Relaxed surfaces of ScMnAl2Si2 (P63/mmc)

Miller indices refer to the conventional cell with roughly a = 8.2 Å, c = 8.9 Å. A slab's termination, or an adsorbate's site, needn't be the most stable one. Unless it was free, the lattice is the bulk crystal's, which may come from another functional.

A (0001) slab (24 Al, 12 Mn, 12 Sc and 24 Si atoms, net moment 3.7 μB), relaxed in r2SCAN with the first 36 atoms held:
72
Lattice="8.247 0 0 4.1235 7.1526 0 0 0 31.2189" pbc="T T F"
Sc 2.451 1.42 11.907
Sc 5.796 1.42 11.907
Si 6.923 4.002 11.907
Si 9.571 4.002 11.907
Sc 4.124 4.315 11.907
Si 8.247 6.304 11.907
Si 4.124 7.144 11.907
Al 8.247 2.347 13.417
Al 6.143 5.98 13.416
Al 10.351 5.98 13.416
Si 4.124 2.387 13.791
Mn 4.124 0 14.135
Mn 2.062 3.576 14.135
Mn 6.185 3.576 14.135
Si 8.247 4.765 14.479
Al 2.02 1.172 14.855
Al 6.227 1.172 14.855
Al 4.124 4.805 14.854
Si 8.247 0.009 16.364
Si 4.124 0.849 16.364
Sc 8.247 2.838 16.364
Si 2.8 3.151 16.364
Si 5.447 3.151 16.364
Sc 6.575 5.733 16.364
Sc 9.919 5.733 16.364
Al 2.02 1.172 17.873
Al 6.227 1.172 17.873
Al 4.124 4.805 17.874
Si 8.247 4.765 18.248
Mn 4.124 0 18.592
Mn 2.062 3.576 18.592
Mn 6.185 3.576 18.592
Si 4.124 2.387 18.936
Al 8.247 2.347 19.311
Al 6.143 5.98 19.312
Al 10.351 5.98 19.312
Si 4.124 0.874 7.365
Si 2.821 3.137 7.369
Si 5.426 3.137 7.369
Sc 8.247 2.784 7.501
Sc 6.532 5.757 7.503
Sc 9.962 5.757 7.503
Si 4.124 7.151 7.822
Al 2.055 1.188 8.923
Al 6.192 1.188 8.923
Al 4.124 4.772 8.926
Si 8.247 4.764 9.271
Mn 4.124 0.002 9.692
Mn 2.065 3.571 9.695
Mn 6.182 3.571 9.695
Si 4.124 2.385 9.997
Al 8.247 2.335 10.385
Al 6.141 5.982 10.387
Al 10.353 5.982 10.387
Si 8.247 0.004 20.741
Sc 2.445 1.411 20.842
Sc 5.802 1.411 20.842
Si 6.94 4.031 20.842
Si 9.554 4.031 20.842
Sc 4.124 4.348 20.832
Si 8.247 6.272 20.844
Al 8.247 2.16 22.638
Al 6.066 6.043 22.657
Al 10.429 6.043 22.657
Si 4.124 2.393 22.762
Mn 4.124 0.034 22.946
Mn 6.227 3.57 23.028
Mn 10.267 3.57 23.028
Si 8.247 4.872 23.421
Al 2.281 1.276 24.002
Al 5.966 1.276 24.002
Al 4.124 4.579 23.973

A (11-20) slab (36 Al, 18 Mn, 18 Sc and 36 Si atoms, net moment 7.4 μB), relaxed in r2SCAN with the first 36 atoms held:
108
Lattice="8.9139 0 0 0 14.2895 0 0 0 25.9651" pbc="T T F"
Si 6.685 3.139 11.578
Si 2.228 11.134 11.581
Sc 2.228 1.41 11.923
Sc 6.685 12.867 11.924
Al 5.176 1.164 12.347
Al 8.195 1.164 12.347
Mn 0 3.565 12.315
Mn 4.457 3.565 12.315
Al 0.719 5.965 12.283
Al 3.738 5.965 12.283
Al 5.177 8.301 12.277
Al 8.194 8.301 12.277
Mn 0 10.709 12.315
Mn 4.457 10.709 12.315
Al 0.72 13.117 12.354
Al 3.737 13.117 12.354
Sc 6.685 5.719 12.708
Sc 2.228 8.551 12.707
Si 2.228 3.99 13.053
Si 6.685 10.285 13.05
Al 0.72 2.325 14.376
Al 3.737 2.325 14.376
Sc 6.685 2.822 14.378
Si 4.801 4.754 14.377
Si 8.57 4.754 14.377
Si 2.228 6.283 14.378
Mn 0 7.134 14.379
Mn 4.457 7.134 14.379
Si 6.685 7.986 14.381
Si 0.344 9.514 14.382
Si 4.113 9.514 14.382
Sc 2.228 11.446 14.381
Al 5.177 11.944 14.383
Al 8.194 11.944 14.383
Si 2.228 14.283 14.372
Si 6.685 14.275 14.387
Si 2.228 3.918 7.446
Si 6.685 10.32 7.417
Sc 2.228 8.567 7.844
Sc 6.685 5.703 7.855
Al 0.807 6 8.045
Al 3.65 6 8.045
Al 5.261 8.266 8.049
Al 8.11 8.266 8.049
Al 5.227 1.158 8.064
Al 8.144 1.158 8.064
Al 0.755 13.11 8.057
Al 3.702 13.11 8.057
Mn 0.053 3.612 8.191
Mn 4.404 3.612 8.191
Mn 4.512 10.66 8.185
Mn 8.859 10.66 8.185
Sc 6.685 12.883 8.538
Sc 2.228 1.374 8.573
Si 6.685 3.181 8.658
Si 2.228 11.082 8.661
Si 6.685 0.873 10.236
Si 0.334 2.352 10.24
Si 4.123 2.352 10.24
Al 5.198 4.823 10.234
Al 8.173 4.823 10.234
Al 0.736 9.443 10.23
Al 3.72 9.443 10.23
Si 4.795 11.923 10.246
Si 8.576 11.923 10.246
Si 2.228 13.393 10.246
Sc 2.228 4.281 10.304
Si 2.228 7.122 10.265
Si 6.685 7.149 10.276
Sc 6.685 9.987 10.286
Mn 0.004 14.282 10.286
Mn 4.453 14.282 10.286
Si 2.228 3.973 15.715
Si 6.685 10.3 15.709
Sc 6.685 5.732 16.034
Sc 2.228 8.548 16.033
Al 5.195 1.131 16.388
Al 8.176 1.131 16.388
Mn 0.005 3.527 16.402
Mn 4.452 3.527 16.402
Mn 4.465 10.741 16.395
Mn 8.906 10.741 16.395
Al 0.734 13.125 16.393
Al 3.723 13.125 16.393
Al 0.722 5.976 16.521
Al 3.735 5.976 16.521
Al 5.169 8.31 16.514
Al 8.202 8.31 16.514
Sc 2.228 1.401 16.982
Sc 6.685 12.852 16.983
Si 2.228 11.11 17.238
Si 6.685 3.156 17.256
Si 6.685 1.026 18.537
Si 0.242 2.452 18.543
Si 4.215 2.452 18.543
Sc 2.228 4.38 18.498
Si 2.228 7.147 18.471
Si 6.685 7.143 18.465
Al 0.792 9.404 18.542
Al 3.665 9.404 18.542
Sc 6.685 9.906 18.482
Si 2.228 13.255 18.537
Al 5.252 4.877 18.567
Al 8.119 4.877 18.567
Si 4.678 11.811 18.557
Si 8.693 11.811 18.557
Mn 4.461 14.278 18.708
Mn 8.91 14.278 18.708

A (10-10) slab (24 Al, 12 Mn, 12 Sc and 24 Si atoms, net moment 1.5 μB), relaxed in r2SCAN with the first 31 atoms held:
72
Lattice="8.247 0 0 0 8.9139 0 0 0 28.9579" pbc="T T F"
Si 1.324 6.685 11.773
Si 6.923 6.685 11.773
Mn 2.062 0 12.199
Mn 6.185 0 12.199
Mn 2.062 4.457 12.199
Mn 6.185 4.457 12.199
Si 2.8 2.228 12.624
Si 5.447 2.228 12.624
Sc 0 2.228 12.937
Si 4.124 4.801 13.387
Al 0 5.176 13.428
Al 0 8.195 13.428
Si 4.124 8.57 13.387
Sc 2.451 6.685 14.355
Sc 5.796 6.685 14.355
Al 2.02 0.72 14.603
Al 6.227 0.72 14.603
Al 2.02 3.737 14.603
Al 6.227 3.737 14.603
Si 4.124 2.228 14.926
Mn 4.124 0 15.775
Si 0 2.228 15.766
Mn 4.124 4.457 15.775
Si 0 6.685 15.784
Si 4.124 6.685 16.623
Al 2.02 5.177 16.947
Al 6.227 5.177 16.947
Al 2.02 8.194 16.947
Al 6.227 8.194 16.947
Sc 2.451 2.228 17.194
Sc 5.796 2.228 17.194
Al 2.299 0.726 7.477
Al 5.948 0.726 7.477
Al 2.299 3.731 7.477
Al 5.948 3.731 7.477
Si 0 2.228 7.778
Mn 0 0.064 8.553
Si 4.124 2.228 8.555
Mn 0 4.392 8.553
Si 4.124 6.685 8.62
Si 0 6.685 9.241
Al 2.146 5.242 9.737
Al 6.101 5.242 9.737
Al 2.146 8.129 9.737
Al 6.101 8.129 9.737
Sc 1.692 2.228 10.114
Sc 6.555 2.228 10.114
Al 4.124 0.702 10.948
Al 4.124 3.755 10.948
Si 0 0.329 11.017
Si 0 4.128 11.017
Sc 4.124 6.685 11.444
Al 0 0.766 18.082
Al 0 3.691 18.082
Si 4.124 0.354 18.17
Si 4.124 4.103 18.17
Sc 0 6.685 18.59
Si 2.817 6.685 18.922
Si 5.43 6.685 18.922
Mn 2.045 0.001 19.395
Mn 6.202 0.001 19.395
Mn 2.045 4.456 19.395
Mn 6.202 4.456 19.395
Si 1.263 2.228 19.871
Si 6.984 2.228 19.871
Sc 4.124 2.228 20.108
Si 0 4.768 20.613
Si 0 8.603 20.613
Al 4.124 5.197 20.72
Al 4.124 8.174 20.72
Sc 1.689 6.685 21.372
Sc 6.558 6.685 21.372

A (10-12) slab (36 Al, 18 Mn, 18 Sc and 36 Si atoms, net moment 4.4 μB), relaxed in r2SCAN with the first 38 atoms held:
108
Lattice="8.247 0 0 0 16.8552 0 0 0 26.0072" pbc="T T F"
Al 0 9.443 10.992
Sc 4.124 11.912 11.233
Si 1.324 11.646 11.398
Si 6.923 11.646 11.398
Al 2.104 0.019 11.614
Al 6.143 0.019 11.614
Mn 4.124 7.071 11.623
Al 2.104 14.123 11.632
Al 6.143 14.123 11.632
Mn 0 15.499 11.623
Si 1.324 2.497 11.848
Si 6.923 2.497 11.848
Sc 4.124 2.231 12.014
Al 0 4.699 12.255
Si 4.124 4.863 12.594
Sc 2.451 9.455 12.764
Sc 5.796 9.455 12.764
Al 2.02 6.457 12.854
Al 6.227 6.457 12.854
Si 0 0.542 13.066
Si 0 13.655 13.178
Mn 2.062 4.036 13.515
Mn 6.185 4.036 13.515
Si 0 8.242 13.519
Mn 2.062 12.464 13.515
Mn 6.185 12.464 13.515
Al 4.124 13.887 13.474
Si 4.124 16.685 13.51
Al 0 11.04 13.555
Si 4.124 11.273 13.851
Si 4.124 7.53 13.963
Al 2.104 1.615 14.175
Al 6.143 1.615 14.175
Sc 1.672 15.473 14.265
Sc 6.575 15.473 14.265
Si 0 3.209 14.435
Al 4.124 3.373 14.775
Sc 0 5.841 15.015
Si 2.836 0.829 7.527
Si 5.411 0.829 7.527
Sc 0 1.06 7.462
Al 2.027 3.237 7.698
Al 6.22 3.237 7.698
Mn 4.124 4.735 7.739
Mn 0 13.347 7.719
Al 1.882 6.051 7.791
Al 6.365 6.051 7.791
Si 2.83 8.519 8.033
Si 5.417 8.519 8.033
Sc 0 8.336 8.203
Al 4.124 10.721 8.494
Si 0 10.981 8.671
Al 2.149 12.558 8.969
Al 6.098 12.558 8.969
Sc 1.682 15.535 8.993
Sc 6.565 15.535 8.993
Si 4.124 6.626 9.232
Si 4.124 2.801 9.271
Al 0 3.122 9.529
Al 4.124 0.199 9.729
Si 0 5.916 9.679
Mn 2.043 10.12 9.69
Mn 6.204 10.12 9.69
Mn 2.075 1.666 9.779
Mn 6.172 1.666 9.779
Si 4.124 14.337 9.867
Si 0 0.489 10.068
Si 0 13.627 10.186
Al 2.002 7.668 10.369
Al 6.245 7.668 10.369
Sc 2.449 4.64 10.483
Sc 5.798 4.64 10.483
Si 4.124 9.255 10.631
Si 2.807 5.562 15.189
Si 5.44 5.562 15.189
Mn 0 1.022 15.374
Mn 4.124 9.422 15.429
Al 1.999 10.811 15.388
Al 6.248 10.811 15.388
Al 2.018 8.06 15.458
Al 6.229 8.06 15.458
Si 2.818 13.288 15.647
Si 5.429 13.288 15.647
Sc 0 13.055 15.734
Al 4.124 15.623 15.986
Si 0 15.778 16.502
Sc 1.693 3.383 16.576
Sc 6.554 3.383 16.576
Al 2.102 0.457 16.882
Al 6.145 0.457 16.882
Si 4.124 11.327 16.902
Si 4.124 2.144 17.047
Si 0 10.657 17.187
Si 4.124 7.62 17.264
Mn 2.075 14.803 17.283
Mn 6.172 14.803 17.283
Mn 2.022 6.327 17.386
Mn 6.225 6.327 17.386
Al 0 7.901 17.417
Al 4.124 4.815 17.463
Si 0 1.516 17.76
Si 0 5.142 17.779
Sc 2.403 9.512 17.956
Sc 5.844 9.512 17.956
Al 1.994 12.431 18.015
Al 6.253 12.431 18.015
Si 4.124 14.673 18.279
Al 0 14.282 18.516

A (0001) slab (48 Al, 24 Mn, 24 Sc and 48 Si atoms, net moment 8.4 μB), relaxed in r2SCAN:
144
Lattice="8.2561 0 0 0.0182 14.2895 0 0 0 32.7279" pbc="T T F"
Si 2.807 11.172 7.388
Si 5.459 11.163 7.384
Si 4.143 13.316 7.375
Sc 8.263 11.398 7.482
Sc 1.833 8.621 7.576
Sc 6.456 8.619 7.572
Si 4.147 7.122 7.963
Al 8.257 2.611 8.726
Al 1.989 5.905 8.651
Al 6.308 5.899 8.675
Al 1.992 13.108 8.86
Al 6.283 13.098 8.874
Al 4.139 9.511 8.954
Si 4.146 2.502 9.252
Si 0.017 9.501 9.303
Mn 4.128 0.041 9.597
Mn 2.072 3.628 9.725
Mn 6.197 3.617 9.729
Mn 0.032 7.142 9.658
Mn 2.083 10.689 9.723
Mn 6.191 10.683 9.723
Si 8.245 4.787 9.924
Si 4.133 11.918 9.908
Al 4.137 5.03 9.993
Al 1.936 1.189 10.171
Al 6.297 1.197 10.191
Al 2.186 8.236 10.379
Al 6.101 8.227 10.37
Al 8.268 11.96 10.351
Si 4.134 0.863 11.862
Sc 0.006 2.835 11.876
Si 2.847 3.149 11.869
Si 5.419 3.146 11.868
Sc 1.694 5.711 11.876
Sc 6.577 5.715 11.889
Si 0.015 7.98 11.9
Sc 4.146 9.997 11.898
Si 1.338 10.27 11.903
Si 6.952 10.27 11.907
Sc 2.465 12.862 11.875
Sc 5.822 12.86 11.876
Si 8.269 14.279 11.923
Si 4.132 7.143 12.007
Al 2.042 1.169 13.38
Al 6.219 1.161 13.375
Al 4.13 4.789 13.409
Al 2.106 8.302 13.422
Al 6.171 8.305 13.427
Al 8.267 11.935 13.414
Si 0.007 4.755 13.761
Si 4.142 11.907 13.772
Mn 2.07 3.56 14.143
Mn 6.197 3.555 14.138
Mn 8.263 7.134 14.146
Mn 2.074 10.706 14.145
Mn 6.205 10.702 14.143
Mn 4.144 14.278 14.13
Si 4.129 2.368 14.481
Si 8.265 9.513 14.487
Al 0.005 2.328 14.837
Al 2.095 5.958 14.844
Al 6.167 5.961 14.849
Al 2.042 13.115 14.842
Al 6.239 13.106 14.836
Al 4.141 9.478 14.853
Sc 2.455 1.404 16.353
Sc 5.803 1.399 16.354
Si 1.329 3.984 16.362
Si 6.932 3.985 16.361
Sc 4.13 4.303 16.357
Si 8.261 6.284 16.37
Si 4.145 7.138 16.366
Sc 1.684 8.543 16.374
Sc 6.592 8.549 16.375
Si 2.813 11.13 16.367
Si 5.466 11.129 16.366
Sc 8.267 11.447 16.371
Si 4.142 13.429 16.358
Si 0.026 14.283 16.362
Al 0.004 2.333 17.875
Al 2.102 5.961 17.892
Al 6.161 5.97 17.886
Al 4.142 9.473 17.891
Al 2.048 13.106 17.879
Al 6.232 13.103 17.884
Si 4.128 2.368 18.24
Si 8.266 9.513 18.247
Mn 2.068 3.558 18.585
Mn 6.193 3.562 18.583
Mn 8.262 7.134 18.597
Mn 2.078 10.7 18.589
Mn 6.207 10.704 18.585
Mn 4.144 14.279 18.582
Si 8.261 4.762 18.955
Si 4.145 11.9 18.967
Al 2.034 1.16 19.301
Al 6.225 1.158 19.306
Al 4.129 4.79 19.314
Al 6.179 8.313 19.348
Al 8.267 11.934 19.319
Al 2.1 8.305 19.353
Si 8.269 14.288 20.721
Si 4.134 0.835 20.828
Sc 0.009 2.852 20.83
Si 2.815 3.125 20.821
Si 5.457 3.125 20.825
Si 4.131 7.135 20.805
Sc 2.458 12.859 20.839
Sc 1.685 5.715 20.852
Sc 6.584 5.717 20.853
Si 0.015 8.007 20.865
Sc 4.143 9.979 20.852
Si 1.3 10.291 20.86
Si 6.985 10.294 20.859
Sc 5.831 12.855 20.852
Al 6.305 1.091 22.349
Al 1.964 1.082 22.358
Al 4.131 4.815 22.377
Al 2.178 8.342 22.537
Al 6.074 8.334 22.557
Al 0.018 12.175 22.735
Si 8.252 4.773 22.819
Si 4.126 11.931 22.804
Mn 2.054 3.538 23.005
Mn 6.202 3.544 23.005
Mn 2.078 10.762 22.999
Mn 6.209 10.773 23.003
Mn 0.009 7.186 23.131
Mn 4.169 14.287 23.07
Si 4.136 2.357 23.425
Si 0.027 9.647 23.476
Al 8.258 2.366 23.774
Al 2.146 5.953 23.854
Al 6.111 5.963 23.868
Al 4.138 9.756 24.001
Al 2.189 13.044 24.053
Al 6.126 13.049 24.077
Si 0.028 14.267 24.765
Sc 2.319 1.475 25.156
Sc 5.952 1.476 25.152
Sc 4.126 4.253 25.246
Si 1.322 4.018 25.344
Si 6.926 4.027 25.34
Si 8.262 6.171 25.353
